Relaxed structures: In0.75Al0.125Ga0.125As0.3125P0.6875/In0.75Al0.25As on In0.625Al0.375As(001)

Each layer is strained to the substrate's lattice, and an alloy is one quasirandom cell.

Bulk In0.75Al0.125Ga0.125As0.3125P0.6875, strained in its (001) plane (2 Al, 5 As, 2 Ga, 12 In and 11 P atoms), relaxed in r2SCAN+rVV10:
32
Lattice="8.3835 0 0 0 8.3835 0 0 0 11.4673" pbc="T T T"
Ga 4.259 4.21 0.637
In 8.323 4.208 0.636
In 4.208 8.368 0.674
In 8.368 8.372 0.679
As 2.212 4.196 2.022
P 2.112 0.004 2.101
P 6.271 0.01 2.141
P 6.17 4.183 2.058
In 6.213 6.271 3.54
In 2.195 2.068 3.598
In 6.187 2.112 3.581
In 2.161 6.32 3.554
As 8.373 2.085 5.012
As 8.379 6.292 4.983
P 4.204 2.079 5.22
As 4.187 6.295 5.201
Ga 4.206 0.025 6.545
In 0.023 4.202 6.509
Al 4.163 4.153 6.49
In 8.356 8.364 6.563
P 2.203 4.183 7.835
P 2.209 0.007 7.869
As 6.181 4.287 7.912
P 6.161 8.289 7.951
In 2.156 2.113 9.32
In 6.243 2.072 9.329
In 2.158 6.271 9.306
Al 6.233 6.316 9.331
P 8.285 6.306 10.605
P 0.005 2.084 10.694
P 4.298 6.201 10.747
P 4.202 2.189 10.833

A superlattice of the two layers (7 Al, 33 As, 3 Ga, 38 In and 15 P atoms), relaxed in r2SCAN:
96
Lattice="8.3835 0 0 0 8.3835 0 0 0 35.2965" pbc="T T T"
In 8.382 0.012 0.731
Ga 4.227 4.185 0.695
In 4.19 8.382 0.685
In 8.34 4.179 0.751
As 2.22 4.166 2.115
P 6.149 4.177 2.099
P 2.122 0.025 2.151
P 6.258 0.009 2.153
In 6.175 2.102 3.61
In 2.167 6.327 3.585
In 6.203 6.275 3.561
In 2.201 2.055 3.679
As 8.358 2.081 5.044
As 8.375 6.291 4.994
As 4.189 6.297 5.227
P 4.215 2.074 5.267
In 0.019 4.206 6.524
Al 4.167 4.155 6.51
Ga 4.211 0.02 6.567
In 8.351 8.356 6.576
P 2.204 4.185 7.839
P 2.209 0.008 7.867
As 6.18 4.291 7.925
P 6.162 8.287 7.956
In 2.162 2.11 9.312
In 6.24 2.067 9.324
In 2.164 6.277 9.296
Al 6.232 6.325 9.326
P 8.286 6.326 10.571
P 0.008 2.071 10.668
P 4.302 6.213 10.734
P 4.203 2.183 10.828
In 8.32 4.216 12.025
Ga 4.264 4.218 12.071
In 4.208 8.367 12.146
In 8.371 8.371 12.132
As 2.189 4.218 13.403
P 6.195 4.193 13.456
P 6.282 0.012 13.602
P 2.106 8.38 13.567
In 2.163 2.118 14.981
In 6.22 2.147 14.995
In 2.13 6.287 14.992
In 6.252 6.25 14.964
As 0.005 2.121 16.457
P 4.186 2.205 16.543
As 8.376 6.269 16.472
As 4.198 6.189 16.57
In 4.194 0.052 17.935
Al 4.186 4.143 17.936
In 8.382 0.006 17.986
In 0.01 4.19 18.036
As 2.236 4.192 19.433
As 6.152 4.179 19.407
As 6.263 0.007 19.498
As 2.122 8.378 19.505
In 2.163 2.112 21.014
In 6.222 2.118 21.01
In 2.178 6.267 21.043
In 6.213 6.261 20.995
As 8.381 2.107 22.45
As 8.365 6.277 22.466
As 4.196 2.095 22.668
As 4.223 6.285 22.705
Al 4.212 0.017 24.013
In 8.354 0.013 23.999
Al 4.213 4.172 24.012
In 8.355 4.18 24.003
As 2.193 4.191 25.38
As 2.201 8.382 25.397
As 6.172 0.099 25.495
As 6.183 4.09 25.479
In 2.15 2.105 26.939
Al 6.233 2.106 26.937
In 2.158 6.276 26.935
In 6.231 6.278 26.935
As 8.283 2.081 28.297
As 0.004 6.302 28.392
As 4.295 2.19 28.462
As 4.194 6.192 28.56
In 8.369 0.025 29.927
Al 4.212 4.168 29.934
In 8.365 4.166 29.878
In 4.204 0.022 29.95
As 2.181 4.165 31.32
As 6.203 4.189 31.362
As 2.095 0.014 31.475
As 6.287 8.38 31.497
In 2.12 6.23 32.946
In 2.124 2.144 32.979
In 6.262 2.134 32.972
In 6.269 6.243 32.982
As 8.379 2.111 34.478
As 0.009 6.27 34.493
As 4.199 2.196 34.56
As 4.187 6.179 34.556
